Relaxed structures from a DFT study of interstitial Mn in Si (Fd-3m)

They can include metastable forms and reference structures, such as a clean host or a free molecule. Learned potentials proposed many of the starting structures, and made any amorphous part.

A periodic cell (MnSi256, charge +2, net moment 5 μB), relaxed in DD-r2SCAN (8.5% exact exchange):
257
Lattice="-10.8755 10.8755 10.8755 10.8755 -10.8755 10.8755 10.8755 10.8755 -10.8755" pbc="T T T"
Si 9.516 9.516 -9.515
Si 10.874 8.157 -8.156
Si 8.157 10.875 -8.157
Si 9.518 6.797 -6.797
Si 14.944 6.796 -6.797
Si 6.8 9.518 -6.794
Si 12.233 9.516 -6.797
Si 5.447 5.435 -5.436
Si 10.874 5.437 -5.437
Si 16.301 5.44 -5.436
Si 8.158 8.154 -5.439
Si 13.589 8.157 -5.436
Si 5.438 10.876 -5.439
Si 10.873 10.875 -5.439
Si 8.154 13.593 -5.442
Si 4.096 4.09 -4.059
Si 9.516 4.079 -4.077
Si 14.948 4.075 -4.075
Si 6.8 6.8 -4.076
Si 12.233 6.796 -4.077
Si 4.085 9.523 -4.07
Si 9.518 9.512 -4.081
Si 6.797 12.236 -4.081
Si 5.446 2.713 -2.709
Si 10.875 2.72 -2.718
Si 16.311 2.721 -2.717
Si 2.718 5.435 -2.707
Si 8.157 5.436 -2.718
Si 13.591 5.438 -2.718
Si 5.438 8.154 -2.717
Si 10.873 8.154 -2.718
Si 2.715 10.876 -2.717
Si 8.15 10.865 -2.728
Si 5.427 13.588 -2.728
Si 4.076 1.36 -1.356
Si 9.512 1.363 -1.361
Si 14.951 1.362 -1.358
Si 20.387 1.357 -1.354
Si 1.358 4.078 -1.35
Si 6.799 4.081 -1.355
Si 12.233 4.079 -1.359
Si 17.669 4.075 -1.354
Si 4.079 6.8 -1.354
Si 9.516 6.796 -1.359
Si 14.949 6.794 -1.355
Si 1.361 9.518 -1.354
Si 6.797 9.512 -1.358
Si 12.237 9.511 -1.361
Si 4.074 12.236 -1.358
Si 9.527 12.216 -1.378
Si 1.357 14.954 -1.359
Si 6.777 14.965 -1.378
Si 4.073 17.675 -1.361
Si 1.355 20.387 -1.355
Si 8.096 13.534 -0.059
Si 0 -0.001 0.002
Si 5.435 0.001 0.003
Si 10.877 0.011 0
Si 16.322 0.009 -0.005
Si 2.719 2.717 0.005
Si 8.157 2.721 0.002
Si 13.594 2.723 0
Si -0.001 5.437 0.007
Si 5.437 5.436 0.002
Si 10.874 5.437 0
Si 2.716 8.154 0.003
Si 8.154 8.152 0
Si 13.591 8.154 0.002
Si -0.002 10.875 0.002
Si 5.427 10.865 -0.005
Si 10.871 10.864 0
Si 2.713 13.593 -0.001
Si -0.001 16.313 0
Si 5.426 16.31 0
Si 2.715 19.03 0.002
Si 9.5 -1.347 1.345
Si 4.073 -1.358 1.357
Si 14.971 -1.341 1.372
Si 1.357 1.359 1.361
Si 6.794 1.364 1.357
Si 12.233 1.368 1.36
Si 17.675 1.363 1.363
Si -1.361 4.078 1.363
Si 4.077 4.079 1.361
Si 9.515 4.081 1.36
Si 14.953 4.079 1.361
Si 1.358 6.797 1.363
Si 6.795 6.796 1.361
Si 12.234 6.794 1.36
Si -1.36 9.516 1.361
Si 4.073 9.512 1.363
Si 9.515 9.507 1.36
Si 1.357 12.234 1.361
Si 6.777 12.216 1.372
Si -1.358 14.953 1.36
Si 4.069 14.954 1.36
Si 1.355 17.672 1.36
Si 5.425 -2.718 2.722
Si 10.874 -2.676 2.719
Si 16.323 -2.718 2.717
Si 2.716 0 2.721
Si 8.154 0.011 2.722
Si 13.594 0.011 2.717
Si -0.001 2.718 2.719
Si 5.436 2.72 2.72
Si 10.874 2.724 2.719
Si 16.312 2.72 2.718
Si -2.721 5.437 2.719
Si 2.718 5.437 2.719
Si 8.155 5.437 2.719
Si 13.594 5.437 2.719
Si -0.001 8.157 2.719
Si 5.436 8.154 2.718
Si 10.874 8.15 2.719
Si -2.718 10.875 2.721
Si 2.716 10.875 2.718
Si 8.154 10.864 2.717
Si -0.001 13.593 2.719
Si 5.425 13.593 2.717
Si -2.714 16.313 2.719
Si 2.712 16.313 2.719
Si 14.965 -4.064 4.094
Si 9.45 -4.014 4.144
Si 6.777 -1.341 4.067
Si 12.249 -1.347 4.094
Si -1.36 1.359 4.078
Si 4.073 1.363 4.076
Si 9.515 1.368 4.079
Si 14.955 1.364 4.082
Si -4.08 4.079 4.078
Si 1.358 4.078 4.076
Si 6.796 4.079 4.078
Si 12.234 4.081 4.079
Si -1.361 6.797 4.076
Si 4.077 6.796 4.078
Si 9.515 6.794 4.079
Si 14.953 6.796 4.078
Si -4.076 9.512 4.076
Si 1.357 9.516 4.078
Si 6.794 9.511 4.082
Si 12.233 9.507 4.079
Si -1.36 12.234 4.078
Si 4.073 12.232 4.082
Si 9.5 12.222 4.094
Si 6.783 14.938 4.094
Si -4.071 14.954 4.079
Si 1.355 14.953 4.079
Si 13.601 -2.711 5.447
Si 5.427 0.009 5.444
Si 10.871 0.011 5.439
Si 2.716 2.72 5.436
Si 8.154 2.723 5.439
Si 13.591 2.721 5.436
Si -0.001 5.437 5.432
Si 5.437 5.438 5.437
Si 10.874 5.437 5.439
Si 16.312 5.436 5.437
Si -2.718 8.154 5.436
Si 2.719 8.157 5.434
Si 8.157 8.154 5.437
Si 13.594 8.152 5.439
Si -5.429 10.865 5.444
Si 0 10.875 5.437
Si 5.435 10.874 5.436
Si 10.877 10.864 5.439
Si -2.716 13.593 5.439
Si 2.715 13.596 5.437
Si 8.147 13.586 5.447
Si 10.874 -5.438 5.481
Si 8.096 -2.66 5.498
Si 9.5 -6.813 6.81
Si 6.777 -4.091 6.817
Si 12.249 -4.064 6.81
Si 4.074 -1.361 6.797
Si 9.527 -1.341 6.817
Si 1.361 1.357 6.793
Si 6.797 1.362 6.797
Si 12.237 1.364 6.8
Si -1.36 4.078 6.789
Si 4.079 4.075 6.793
Si 9.516 4.079 6.798
Si 14.949 4.081 6.794
Si -4.082 6.8 6.793
Si 1.358 6.796 6.789
Si 6.8 6.794 6.794
Si 12.233 6.796 6.798
Si -1.364 9.518 6.793
Si 4.076 9.514 6.795
Si 9.512 9.511 6.8
Si -4.076 12.236 6.797
Si 1.355 12.238 6.794
Si 6.788 12.227 6.806
Si -0.004 2.718 8.146
Si -2.721 5.435 8.146
Si 2.719 5.44 8.146
Si 0.001 8.157 8.146
Si 5.446 8.162 8.147
Si 2.723 10.885 8.147
Si 10.877 -8.158 8.168
Si 8.154 -5.435 8.168
Si 5.427 -2.714 8.167
Si 10.871 -2.718 8.168
Si 2.715 -0.002 8.156
Si 8.15 0.009 8.167
Si 5.438 2.721 8.156
Si 10.873 2.72 8.157
Si 8.157 5.438 8.157
Si 13.591 5.436 8.157
Si -5.44 8.154 8.156
Si 10.875 8.154 8.157
Si -8.152 10.865 8.167
Si -2.718 10.876 8.156
Si 8.157 10.874 8.158
Si 9.515 -4.079 9.525
Si 6.797 -1.361 9.52
Si 4.085 1.351 9.509
Si 9.518 1.363 9.52
Si 1.373 4.063 9.504
Si 6.8 4.075 9.514
Si -1.376 6.812 9.504
Si 4.096 6.785 9.498
Si 9.516 6.796 9.516
Si -4.087 9.524 9.509
Si 1.346 9.535 9.498
Si 6.799 9.514 9.518
Si -0.001 5.437 10.833
Si 2.777 8.216 10.816
Si 8.157 -8.155 10.878
Si 5.436 -5.437 10.878
Si 8.154 -2.718 10.881
Si 5.438 -0.002 10.878
Si 2.726 2.71 10.868
Si 8.158 2.72 10.878
Si 5.447 5.44 10.875
Si -2.728 8.165 10.868
Si 8.16 8.157 10.875
Si 6.796 -4.08 12.236
Si 4.079 -1.364 12.232
Si 1.373 1.346 12.221
Si 6.8 1.357 12.233
Si -1.426 4.013 12.17
Si 4.09 4.063 12.22
Si -4.092 6.812 12.22
Si 6.804 6.796 12.236
Si 1.423 6.862 12.17
Si 5.437 -2.721 13.596
Si 2.719 -0.011 13.598
Si -0.001 2.676 13.595
Si 5.448 2.718 13.598
Si -2.763 5.437 13.595
Mn -0.001 5.437 13.595
Si 2.76 5.437 13.595
Si 4.096 1.34 14.942
Si 1.423 4.013 15.019
Si 2.777 2.659 16.373
Si 4.076 -1.363 17.672
Si 1.346 1.34 17.692

A periodic cell (MnSi256, charge +1, net moment 4 μB), relaxed in DD-r2SCAN (8.5% exact exchange):
257
Lattice="-10.8755 10.8755 10.8755 10.8755 -10.8755 10.8755 10.8755 10.8755 -10.8755" pbc="T T T"
Si 10.87 8.159 -8.152
Si 8.158 10.871 -8.152
Mn 10.869 10.87 -8.15
Si 9.509 6.8 -6.791
Si 6.799 9.51 -6.791
Si 5.436 5.437 -5.438
Si 13.638 8.104 -5.385
Si 8.15 8.151 -5.433
Si 10.87 10.871 -5.44
Si 8.102 13.64 -5.384
Si 9.513 4.077 -4.078
Si 6.791 6.792 -4.073
Si 12.223 6.778 -4.059
Si 4.076 9.514 -4.078
Si 9.509 9.51 -4.081
Si 6.777 12.224 -4.059
Si 5.438 2.721 -2.72
Si 10.875 2.719 -2.719
Si 16.312 2.718 -2.72
Si 2.72 5.439 -2.72
Si 8.156 5.437 -2.718
Si 13.597 5.427 -2.708
Si 5.436 8.157 -2.718
Si 10.874 8.159 -2.715
Si 2.718 10.876 -2.719
Si 8.158 10.875 -2.714
Si 5.426 13.598 -2.708
Si 9.516 1.36 -1.36
Si 14.953 1.361 -1.358
Si 6.797 4.077 -1.358
Si 12.232 4.073 -1.354
Si 4.076 6.798 -1.358
Si 9.513 6.797 -1.358
Si 1.359 9.517 -1.36
Si 6.796 9.514 -1.358
Si 4.072 12.233 -1.354
Si 1.36 14.954 -1.358
Si 10.875 0.001 0
Si 16.31 0 0.004
Si 2.738 2.739 -0.02
Si 8.158 2.719 0
Si 13.593 2.715 0.004
Si 5.438 5.439 -0.002
Si 10.875 5.439 0
Si 2.718 8.159 0
Si 8.154 8.156 0.002
Si 0 10.876 0
Si 5.437 10.876 0
Si 10.873 10.874 0.003
Si 2.714 13.594 0.004
Si -0.001 16.311 0.004
Si 1.383 1.382 1.338
Si 9.517 -1.359 1.359
Si 14.949 -1.359 1.36
Si 6.801 1.359 1.36
Si 12.233 1.358 1.361
Si 17.677 1.363 1.357
Si 4.083 4.084 1.368
Si 9.516 4.079 1.359
Si 14.953 4.078 1.358
Si 1.358 6.801 1.36
Si 6.796 6.797 1.361
Si 12.234 6.797 1.36
Si -1.36 9.518 1.359
Si 4.078 9.517 1.359
Si 9.514 9.515 1.361
Si 1.357 12.234 1.361
Si 6.796 12.235 1.36
Si -1.36 14.95 1.36
Si 4.077 14.954 1.358
Si 1.362 17.678 1.357
Si 10.875 -2.719 2.718
Si 16.308 -2.716 2.719
Si 2.778 -0.012 2.73
Si 8.159 0 2.719
Si 13.591 -0.002 2.721
Si 5.446 2.722 2.719
Si 10.875 2.719 2.718
Si 16.31 2.716 2.719
Si -0.013 2.776 2.731
Si 2.721 5.446 2.719
Si 8.158 5.439 2.718
Si 13.594 5.437 2.719
Si -0.001 8.16 2.719
Si 5.438 8.159 2.719
Si 10.875 8.157 2.719
Si -2.72 10.876 2.718
Si 2.718 10.876 2.718
Si 8.156 10.876 2.719
Si -0.003 13.592 2.721
Si 5.436 13.595 2.719
Si -2.718 16.309 2.719
Si 2.715 16.311 2.719
Si 9.516 -4.078 4.077
Si 14.952 -4.078 4.081
Si 1.45 -1.406 4.125
Si 6.801 -1.359 4.078
Si 12.233 -1.361 4.08
Si 4.092 1.374 4.093
Si 9.517 1.36 4.078
Si 14.949 1.359 4.078
Si -1.408 1.45 4.126
Si 1.373 4.092 4.092
Si 6.802 4.081 4.08
Si 12.234 4.078 4.077
Si -1.36 6.801 4.078
Si 4.08 6.802 4.08
Si 9.517 6.798 4.078
Si -4.079 9.517 4.077
Si 1.359 9.518 4.078
Si 6.797 9.518 4.078
Si -1.362 12.234 4.08
Si 4.077 12.235 4.077
Si -4.079 14.953 4.081
Si 1.358 14.95 4.078
Si 10.875 -5.437 5.436
Si 8.158 -2.719 5.438
Si 13.592 -2.72 5.439
Si 5.446 0 5.441
Si 10.875 0.001 5.438
Si 16.308 0 5.435
Si 2.724 2.725 5.443
Si 8.157 2.717 5.437
Si 13.591 2.719 5.438
Si 0 5.446 5.44
Si 5.438 5.439 5.436
Si 10.874 5.436 5.435
Si -2.72 8.159 5.438
Si 2.716 8.158 5.437
Si 8.156 8.157 5.436
Si -5.438 10.876 5.436
Si 0 10.876 5.438
Si 5.435 10.875 5.435
Si -2.721 13.593 5.439
Si 2.718 13.593 5.438
Si -0.001 16.309 5.435
Si 9.513 -6.795 6.793
Si 14.952 -6.798 6.797
Si 6.799 -4.077 6.797
Si 12.232 -4.079 6.798
Si 4.092 -1.351 6.812
Si 9.516 -1.358 6.797
Si 1.362 1.362 6.792
Si 6.802 1.36 6.801
Si 12.234 1.36 6.798
Si -1.352 4.093 6.812
Si 4.082 4.083 6.802
Si 9.518 4.075 6.794
Si 14.95 4.078 6.797
Si -4.078 6.8 6.797
Si 1.359 6.802 6.801
Si 6.797 6.798 6.795
Si 12.235 6.794 6.793
Si -1.359 9.517 6.797
Si 4.074 9.519 6.794
Si 9.515 9.517 6.793
Si -4.08 12.233 6.798
Si 1.359 12.235 6.798
Si 6.793 12.236 6.793
Si 4.077 14.951 6.797
Si 8.152 5.43 8.149
Si 5.429 8.153 8.149
Si 10.875 8.154 8.149
Si 8.153 10.876 8.148
Si 8.157 -5.437 8.156
Si 5.444 -2.722 8.164
Si 10.875 -2.717 8.156
Si 2.715 0 8.159
Si 8.159 0 8.159
Si -0.001 2.715 8.159
Si 5.438 2.717 8.157
Si 10.875 2.719 8.158
Si -2.723 5.445 8.164
Si 2.716 5.439 8.157
Si 13.592 5.437 8.156
Si -5.438 8.159 8.156
Si -0.001 8.16 8.159
Si -2.717 10.876 8.155
Si 2.718 10.876 8.158
Si 9.501 -9.502 9.503
Si 6.791 -6.792 9.511
Si 12.225 -6.791 9.51
Si 4.077 -4.078 9.519
Si 9.513 -4.073 9.514
Si 1.358 -1.359 9.52
Si 6.799 -1.357 9.52
Si -1.36 1.359 9.52
Si 4.077 1.361 9.516
Si 9.517 1.36 9.517
Si -4.079 4.078 9.519
Si 1.36 4.077 9.516
Si 6.797 4.076 9.517
Si -6.793 6.793 9.511
Si -1.358 6.8 9.52
Si 4.075 6.798 9.517
Si 9.524 6.782 9.502
Si -9.503 9.503 9.503
Si -4.074 9.514 9.513
Si 1.359 9.518 9.517
Si 6.781 9.525 9.502
Si -6.792 12.227 9.511
Si 8.102 8.103 10.83
Si 10.863 10.864 10.82
Si 8.15 -8.151 10.87
Si 5.436 -5.437 10.877
Si 10.874 -5.429 10.873
Si 2.718 -2.719 10.877
Si 8.157 -2.717 10.878
Si 5.436 0.001 10.875
Si -2.72 2.719 10.877
Si 2.714 2.715 10.876
Si 8.156 2.717 10.876
Si -5.438 5.437 10.877
Si 0 5.437 10.875
Si 5.426 5.427 10.872
Si -8.151 8.151 10.87
Si -2.718 8.158 10.878
Si 2.716 8.157 10.876
Si -5.43 10.876 10.873
Si 9.466 9.467 12.145
Si 9.501 -6.783 12.221
Si 6.792 -4.073 12.234
Si 4.076 -1.357 12.235
Si 1.357 1.358 12.236
Si 6.796 1.36 12.235
Si -1.358 4.077 12.235
Si 4.072 4.073 12.237
Si -4.074 6.793 12.234
Si 1.358 6.797 12.235
Si 6.777 6.778 12.246
Si -6.783 9.502 12.221
Si 8.153 -5.429 13.594
Si 5.435 -2.716 13.595
Si 2.718 0.001 13.594
Si 0 2.719 13.594
Si 5.437 2.719 13.594
Si -2.716 5.436 13.595
Si 2.718 5.438 13.594
Si -5.43 8.154 13.594
Si 6.781 -6.783 14.946
Si -6.784 6.783 14.946
Si 4.074 -4.075 14.951
Si 1.359 -1.359 14.952
Si -1.36 1.36 14.952
Si 4.078 1.36 14.954
Si -4.076 4.075 14.951
Si 1.359 4.079 14.954
Si 5.429 -5.43 16.317
Si 2.716 -2.718 16.312
Si -0.001 0 16.31
Si -2.719 2.717 16.312
Si 2.718 2.719 16.312
Si -5.431 5.43 16.317
Si 4.08 -1.361 17.668
Si 1.358 1.359 17.669
Si 2.721 0 19.024
Si -0.001 2.721 19.024

A periodic cell (MnSi256, net moment 3 μB), relaxed in DD-r2SCAN (8.5% exact exchange):
257
Lattice="-10.8755 10.8755 10.8755 10.8755 -10.8755 10.8755 10.8755 10.8755 -10.8755" pbc="T T T"
Si 9.517 9.517 -9.514
Si 10.877 8.158 -8.154
Si 9.516 6.801 -6.794
Si 6.795 9.516 -6.796
Si 9.512 12.236 -6.799
Si 5.436 5.44 -5.435
Si 10.875 5.439 -5.437
Si 8.155 8.159 -5.436
Si 5.434 10.875 -5.436
Si 10.871 10.877 -5.44
Si 8.154 13.595 -5.437
Si 4.077 4.078 -4.078
Si 14.953 4.078 -4.078
Si 6.797 6.798 -4.077
Si 12.233 6.799 -4.077
Si 4.075 9.514 -4.076
Si 9.514 9.518 -4.077
Si 6.794 12.235 -4.078
Si 4.077 14.954 -4.078
Si 5.437 2.718 -2.72
Si 10.875 2.718 -2.718
Si 16.313 2.721 -2.718
Si 2.717 5.438 -2.719
Si 8.156 5.436 -2.72
Si 13.591 5.436 -2.719
Si 5.436 8.156 -2.717
Si 10.874 8.158 -2.718
Si 2.715 10.871 -2.713
Si 8.154 10.876 -2.718
Si 5.435 13.594 -2.718
Si 2.72 16.316 -2.719
Si 4.077 1.36 -1.36
Si 9.514 1.36 -1.36
Si 14.952 1.361 -1.359
Si 1.358 4.08 -1.359
Si 6.796 4.079 -1.36
Si 12.233 4.077 -1.358
Si 4.075 6.798 -1.359
Si 9.514 6.797 -1.36
Si 6.795 9.517 -1.359
Si 4.075 12.234 -1.358
Si 9.514 12.232 -1.356
Si 6.794 14.954 -1.359
Si 14.947 6.79 -1.35
Si 1.365 14.96 -1.35
Si 5.437 0.001 0
Si 10.873 0.002 0
Si 16.312 0.001 0
Si 2.718 2.719 -0.001
Si 8.154 2.719 0
Si 13.594 2.721 0.002
Si 5.436 5.438 -0.001
Si 10.872 5.436 0
Si 2.715 8.161 -0.002
Si 8.155 8.157 -0.001
Si 13.588 8.155 0.003
Si -0.021 10.856 0.02
Si 5.436 10.876 0
Si 10.873 10.873 0.003
Si 2.715 13.589 0.005
Si 8.154 13.594 0
Si 0 16.318 0.003
Si 5.435 16.312 0.001
Si 4.078 -1.358 1.359
Si 14.953 -1.359 1.358
Si 1.356 1.361 1.357
Si 6.799 1.357 1.359
Si 12.234 1.36 1.36
Si 17.671 1.36 1.359
Si 4.084 4.071 1.358
Si 9.513 4.078 1.359
Si 14.955 4.08 1.362
Si 1.376 6.779 1.354
Si 6.795 6.799 1.357
Si 12.23 6.794 1.361
Si -1.283 9.437 1.438
Si 4.075 9.517 1.359
Si 9.514 9.514 1.362
Si 1.344 12.233 1.36
Si 6.795 12.236 1.359
Si -1.354 14.962 1.367
Si 4.076 14.952 1.362
Si 1.361 17.677 1.361
Si 5.437 -2.718 2.719
Si 16.312 -2.719 2.718
Si 2.715 0.001 2.716
Si 8.157 -0.002 2.718
Si 13.594 0 2.717
Si 19.029 0 2.719
Si -0.003 2.72 2.717
Si 5.441 2.715 2.719
Si 10.873 2.718 2.719
Si 16.313 2.719 2.72
Si 2.728 5.427 2.721
Si 8.154 5.44 2.716
Si 13.592 5.437 2.72
Si 5.435 8.159 2.717
Si 10.872 8.154 2.722
Si -2.7 10.856 2.7
Si 2.715 10.879 2.715
Si 8.155 10.877 2.719
Si -0.001 13.599 2.72
Si 5.436 13.594 2.72
Si -2.717 16.319 2.721
Si 2.718 16.314 2.72
Si 0.054 8.101 2.775
Si 4.078 -4.077 4.078
Si 14.953 -4.078 4.077
Si 1.36 -1.357 4.08
Si 6.796 -1.358 4.078
Si 12.236 -1.36 4.075
Si 4.074 1.359 4.074
Si 9.514 1.359 4.079
Si 14.953 1.359 4.078
Si -4.08 4.08 4.078
Si 1.357 4.076 4.078
Si 6.796 4.081 4.075
Si 12.232 4.077 4.079
Si -1.367 6.779 4.097
Si 4.079 6.798 4.078
Si 9.512 6.796 4.08
Si 14.95 6.796 4.079
Si 1.377 9.523 4.097
Si 6.795 9.519 4.077
Si 12.23 9.515 4.081
Si -1.361 12.233 4.065
Si 4.075 12.235 4.078
Si -4.07 14.96 4.086
Si 1.359 14.956 4.079
Si 10.875 -5.438 5.437
Si 2.719 -2.718 5.44
Si 8.158 -2.72 5.433
Si 13.594 -2.719 5.437
Si 5.434 0.003 5.434
Si 10.875 -0.003 5.433
Si 2.716 2.718 5.436
Si 8.152 2.722 5.434
Si 13.595 2.719 5.436
Si -5.44 5.438 5.438
Si 0 5.427 5.449
Si 5.438 5.44 5.436
Si 10.874 5.436 5.44
Si -2.723 8.161 5.436
Si 2.729 8.155 5.449
Si 8.154 8.16 5.436
Si 13.592 8.156 5.439
Si -5.434 10.871 5.436
Si -0.005 10.879 5.436
Si 5.436 10.877 5.438
Si 10.872 10.876 5.44
Si -2.716 13.589 5.436
Si 2.717 13.595 5.438
Si 5.436 16.311 5.436
Si 9.517 -6.796 6.8
Si 6.805 -4.085 6.792
Si 12.234 -4.079 6.795
Si 4.077 -1.354 6.798
Si 9.521 -1.366 6.789
Si 1.354 1.359 6.795
Si 6.784 1.371 6.788
Si 12.241 1.35 6.792
Si -1.362 4.071 6.805
Si 4.072 4.083 6.793
Si 9.509 4.078 6.798
Si -4.08 6.798 6.796
Si 1.357 6.798 6.8
Si 6.796 6.802 6.795
Si 12.232 6.798 6.799
Si -6.796 9.514 6.796
Si -1.362 9.517 6.796
Si 4.084 9.518 6.805
Si 9.513 9.517 6.798
Si -4.078 12.234 6.796
Si 1.358 12.235 6.796
Si 6.796 12.236 6.797
Si -1.359 14.952 6.796
Si 5.424 -2.743 8.144
Si 8.153 0.003 8.107
Si 5.429 2.727 8.149
Si 10.899 2.732 8.144
Si 10.875 -8.157 8.158
Si 8.16 -5.436 8.162
Si 10.875 -2.72 8.152
Si 2.713 0.003 8.154
Si -0.002 2.715 8.161
Si -2.722 5.438 8.157
Si 2.716 5.44 8.158
Si 8.152 5.442 8.154
Si -5.438 8.156 8.157
Si -0.003 8.159 8.156
Si 5.441 8.157 8.161
Si 10.873 8.157 8.157
Si -8.156 10.875 8.155
Si -2.72 10.876 8.157
Si 2.717 10.877 8.157
Si 8.154 10.876 8.157
Si 9.514 -9.515 9.516
Si 6.797 -6.795 9.518
Si 9.515 -4.065 9.518
Si 1.358 -1.358 9.517
Si 6.756 -1.356 9.477
Si 12.219 -1.359 9.518
Si 4.068 1.371 9.505
Si 9.511 1.4 9.476
Si 1.354 4.081 9.517
Si 6.784 4.088 9.505
Si -6.797 6.798 9.517
Si -1.363 6.799 9.515
Si 4.074 6.802 9.517
Si 9.514 6.798 9.517
Si -9.517 9.516 9.515
Si -4.08 9.517 9.516
Si 1.356 9.519 9.515
Si 6.799 9.517 9.519
Si 10.874 -10.875 10.874
Si 8.155 -8.156 10.876
Si 5.442 -5.436 10.88
Si 10.87 -5.436 10.873
Si 8.175 -2.701 10.896
Si 5.386 0.003 10.873
Mn 8.172 -0.015 10.892
Si 2.713 2.722 10.873
Si 8.152 2.769 10.873
Si -0.004 5.44 10.875
Si 5.434 5.442 10.873
Si -8.156 8.159 10.876
Si -2.722 8.157 10.876
Si 2.715 8.16 10.875
Si 8.158 8.158 10.878
Si 9.513 -6.795 12.234
Si 6.798 -4.065 12.235
Si 4.069 -1.366 12.242
Si 1.358 1.359 12.234
Si 6.756 1.4 12.232
Si -1.361 4.078 12.234
Si 4.078 4.078 12.23
Si -4.081 6.797 12.235
Si 1.36 6.796 12.233
Si 6.796 6.798 12.234
Si -1.359 9.514 12.235
Si 8.152 -5.436 13.591
Si 5.432 -2.72 13.595
Si 2.713 -0.003 13.596
Si -0.001 2.718 13.593
Si 5.424 2.732 13.619
Si -2.72 5.436 13.593
Si 2.719 5.436 13.594
Si 0.001 8.154 13.593
Si 6.798 -1.359 14.94
Si -1.361 1.36 14.954
Si 4.071 1.35 14.961
Si -4.079 4.077 14.953
Si 1.358 4.077 14.953
Si -1.36 6.794 14.95
Si -2.719 2.721 16.315
Si 2.716 2.719 16.315
Si 1.357 1.359 17.674
